Relaxed surfaces of BeAl4Te7 (P21)

Miller indices refer to the conventional cell with roughly a = 10.9 Å, b = 6.8 Å, c = 11.0 Å, beta = 119.7°. A slab's termination, or an adsorbate's site, needn't be the most stable one. Unless it was free, the lattice is the bulk crystal's, which may come from another functional.

A (20-1) slab (16 Al, 4 Be and 28 Te atoms), relaxed in r2SCAN:
48
Lattice="6.919 0 0 0 19.3172 0 0 0 25.4342" pbc="T T F"
Te 2.69 1.515 7.018
Te 6.119 4.182 7.772
Te 2.429 16.805 8.049
Al 3.813 3.335 8.366
Te 2.588 12.702 8.593
Te 6.116 19.122 8.674
Be 0.151 16.965 8.784
Al 3.425 19.144 8.832
Te 2.655 8.411 9.374
Te 6.115 14.924 9.505
Al 3.42 14.87 9.611
Te 6.099 10.896 9.84
Al 0.271 8.662 10.141
Al 3.525 10.761 10.059
Al 6.908 4.369 10.223
Te 2.662 4.441 10.42
Al 0.035 0.314 11.141
Te 2.674 0.288 11.32
Te 5.993 6.647 11.306
Be 3.438 2.58 11.848
Te 5.945 2.598 11.96
Al 0.006 15.497 11.953
Te 2.68 15.561 12.089
Te 2.542 11.156 12.602
Te 6.001 17.796 12.832
Te 6.139 13.391 13.345
Te 2.485 7.036 13.474
Al 3.466 13.455 13.481
Be 6.898 7.055 13.586
Te 2.533 2.988 14.128
Te 6.133 9.347 14.114
Al 3.495 9.321 14.293
Te 6.121 5.194 15.014
Al 3.449 5.265 15.211
Al 3.73 0.972 15.293
Al 0.065 18.19 15.376
Te 2.639 18.056 15.594
Al 6.879 14.082 15.823
Te 2.655 14.028 15.929
Te 6.115 1.224 16.06
Al 6.885 9.807 16.602
Be 3.61 11.987 16.65
Te 2.657 9.83 16.76
Te 6.047 16.25 16.841
Al 0.354 6.299 17.068
Te 5.889 12.147 17.385
Te 2.659 5.453 17.662
Te 6.15 8.119 18.417

A (30-2) slab (24 Al, 6 Be and 42 Te atoms), relaxed in r2SCAN with the first 24 atoms held:
72
Lattice="6.919 0 0 0 29.472 0 0 0 22.9832" pbc="T T F"
Te 2.562 22.143 10.744
Te 2.515 1.051 10.809
Al 0.041 9.519 10.847
Al 0.016 5.379 10.867
Al 0.041 13.728 10.94
Te 2.704 17.823 10.891
Te 2.511 26.35 10.852
Te 2.69 5.358 10.966
Te 2.684 9.512 11.018
Te 2.698 13.729 10.998
Be 0.012 26.327 10.956
Al 0.152 17.979 11.051
Al 3.612 19.974 11.932
Te 6.15 3.123 12.018
Be 3.472 11.625 12.028
Al 3.501 24.224 12.043
Te 6.157 24.224 11.985
Te 6.144 28.44 11.965
Al 3.476 3.101 12.116
Te 5.971 11.603 12.132
Te 6.164 20.129 12.092
Al 3.5 28.433 12.136
Te 5.974 7.429 12.174
Te 6.021 15.81 12.239
Te 2.618 3.22 7.033
Te 2.761 11.55 7.015
Te 2.746 15.81 7.149
Te 2.671 28.362 7.149
Te 2.599 24.248 7.212
Te 2.459 7.392 7.292
Te 2.388 20.044 7.7
Te 5.636 22.128 7.789
Al 0.256 24.205 7.947
Al 0.294 28.489 7.942
Be 0.183 7.377 8.029
Al 0.401 15.914 7.979
Te 6.103 1.254 8.077
Al 3.52 1.094 8.228
Te 6.135 9.509 8.334
Be 3.214 22.207 8.349
Al 3.443 5.174 8.416
Te 6.14 5.236 8.36
Al 3.376 13.604 8.425
Te 6.14 13.633 8.381
Al 3.442 9.571 8.499
Te 5.843 17.924 8.652
Te 5.872 26.348 8.677
Al 0.199 20.322 8.932
Al 3.658 17.63 14.051
Te 2.412 11.605 14.306
Te 2.383 20.029 14.331
Al 6.902 28.381 14.484
Te 2.681 3.245 14.623
Al 6.903 3.306 14.567
Be 6.673 15.745 14.634
Te 2.68 24.319 14.602
Al 6.835 24.348 14.558
Te 2.676 28.443 14.649
Al 0.06 7.386 14.755
Te 2.643 7.226 14.907
Be 3.642 1.103 14.954
Al 3.754 9.463 15.041
Al 3.716 13.747 15.036
Al 3.86 22.039 15.005
Te 2.177 15.824 15.194
Te 5.847 17.908 15.284
Te 5.918 1.088 15.691
Te 6.131 9.591 15.835
Te 6.058 13.704 15.771
Te 6.206 22.142 15.834
Te 6.077 5.26 15.951
Te 6.22 26.402 15.968

A (10-1) slab (16 Al, 4 Be and 28 Te atoms), relaxed in r2SCAN with the first 25 atoms held:
48
Lattice="6.919 0 0 0 11.1005 0 0 0 32.5965" pbc="T T F"
Te 6.144 8.794 11.601
Al 3.5 8.732 11.761
Al 0.016 4.113 12.651
Te 2.69 4.061 12.737
Te 6.15 1.605 13.004
Al 3.476 1.552 13.09
Al 0.041 8.034 13.979
Te 2.684 7.972 14.139
Te 5.974 5.626 14.554
Al 0.041 0.883 15.438
Te 2.698 0.864 15.492
Be 3.472 9.641 15.781
Te 5.971 9.586 15.872
Te 2.704 4.771 16.724
Al 0.152 4.866 16.926
Te 6.021 2.428 17.344
Te 2.562 8.903 17.991
Al 3.612 6.465 18.409
Te 6.164 6.56 18.61
Te 2.511 1.745 19.462
Be 0.012 1.69 19.554
Te 6.157 10.467 19.842
Al 3.501 10.448 19.897
Te 2.515 5.705 20.781
Te 6.144 3.359 21.196
Te 2.672 10.207 7.125
Te 6.017 7.838 7.787
Al 0.225 10.11 7.886
Te 2.582 3.29 8.342
Te 6.139 1.251 8.478
Al 3.58 0.913 8.74
Be 6.885 7.131 9.936
Te 2.505 7.164 9.882
Al 3.467 4.728 10.266
Te 6.146 4.796 10.263
Te 2.581 0.047 11.152
Al 3.51 3.282 21.322
Te 2.681 9.765 22.341
Al 6.891 9.882 22.292
Te 6.134 7.306 22.453
Al 3.478 7.28 22.617
Al 6.875 2.442 23.54
Te 2.655 2.516 23.724
Te 6.19 0.105 24.371
Be 3.637 4.43 24.683
Al 6.916 6.526 24.855
Te 2.684 6.582 25.057
Te 5.9 4.126 25.415

A (10-1) slab (16 Al, 4 Be and 28 Te atoms), relaxed in r2SCAN with the first 25 atoms held:
48
Lattice="6.919 0 0 0 11.1005 0 0 0 32.5965" pbc="T T F"
Te 6.144 8.794 11.601
Al 3.5 8.732 11.761
Al 0.016 4.113 12.651
Te 2.69 4.061 12.737
Te 6.15 1.605 13.004
Al 3.476 1.552 13.09
Al 0.041 8.034 13.979
Te 2.684 7.972 14.139
Te 5.974 5.626 14.554
Al 0.041 0.883 15.438
Te 2.698 0.864 15.492
Be 3.472 9.641 15.781
Te 5.971 9.586 15.872
Te 2.704 4.771 16.724
Al 0.152 4.866 16.926
Te 6.021 2.428 17.344
Te 2.562 8.903 17.991
Al 3.612 6.465 18.409
Te 6.164 6.56 18.61
Te 2.511 1.745 19.462
Be 0.012 1.69 19.554
Te 6.157 10.467 19.842
Al 3.501 10.448 19.897
Te 2.515 5.705 20.781
Te 6.144 3.359 21.196
Te 2.693 10.243 7.088
Te 6.043 7.838 7.771
Al 0.266 10.102 7.891
Te 2.605 3.288 8.33
Te 6.174 1.196 8.637
Al 3.6 0.911 8.757
Be 6.89 7.137 9.935
Te 2.504 7.163 9.885
Al 3.471 4.726 10.263
Te 6.145 4.803 10.266
Te 2.572 0.043 11.157
Al 3.51 3.282 21.323
Te 2.68 9.765 22.339
Al 6.89 9.876 22.291
Te 6.139 7.298 22.439
Al 3.48 7.281 22.619
Al 6.873 2.437 23.541
Te 2.654 2.521 23.726
Te 6.195 0.097 24.374
Be 3.63 4.439 24.685
Al 6.911 6.539 24.852
Te 2.689 6.594 25.065
Te 5.899 4.132 25.402

A (001) slab (16 Al, 4 Be and 28 Te atoms), relaxed in r2SCAN with the first 24 atoms held:
48
Lattice="6.919 0 0 0 11.0268 0 0 0 33.0913" pbc="T T F"
Al 0.041 5.973 12.147
Te 2.698 6.029 12.137
Te 6.15 3.499 12.719
Al 3.476 3.6 12.722
Te 2.562 9.713 13.569
Be 3.472 7.426 14.016
Te 5.971 7.533 14.019
Te 2.515 2.69 14.977
Te 6.164 0.38 15.303
Al 3.612 0.251 15.484
Al 0.041 6.651 16.303
Te 2.684 6.82 16.278
Te 6.144 4.207 16.813
Al 3.5 4.376 16.788
Al 0.152 10.776 17.607
Te 2.704 10.647 17.789
Te 5.974 8.337 18.115
Te 2.511 3.494 19.072
Be 0.012 3.601 19.075
Te 6.021 1.314 19.522
Al 0.016 7.427 20.369
Te 2.69 7.528 20.372
Al 3.501 5.054 20.944
Te 6.157 4.997 20.955
Te 5.895 8.994 6.924
Te 2.786 5.686 7.155
Al 3.886 7.867 7.975
Te 6.389 3.009 8.144
Al 0.6 5.282 8.348
Be 6.828 9.19 9.14
Te 2.326 9.631 9.093
Te 6.119 6.91 9.87
Al 6.877 2.142 10.524
Te 2.673 2.123 10.703
Te 6.091 10.682 11.017
Al 3.45 10.654 11.254
Al 6.909 0.373 21.837
Te 2.631 0.345 22.075
Te 6.132 8.904 22.388
Al 3.418 8.885 22.567
Te 2.659 4.117 23.221
Te 5.786 1.396 23.998
Be 3.368 1.836 23.951
Al 4.059 5.745 24.743
Te 2.93 8.018 24.947
Al 0.427 3.159 25.117
Te 6.245 5.341 25.936
Te 2.436 2.032 26.167
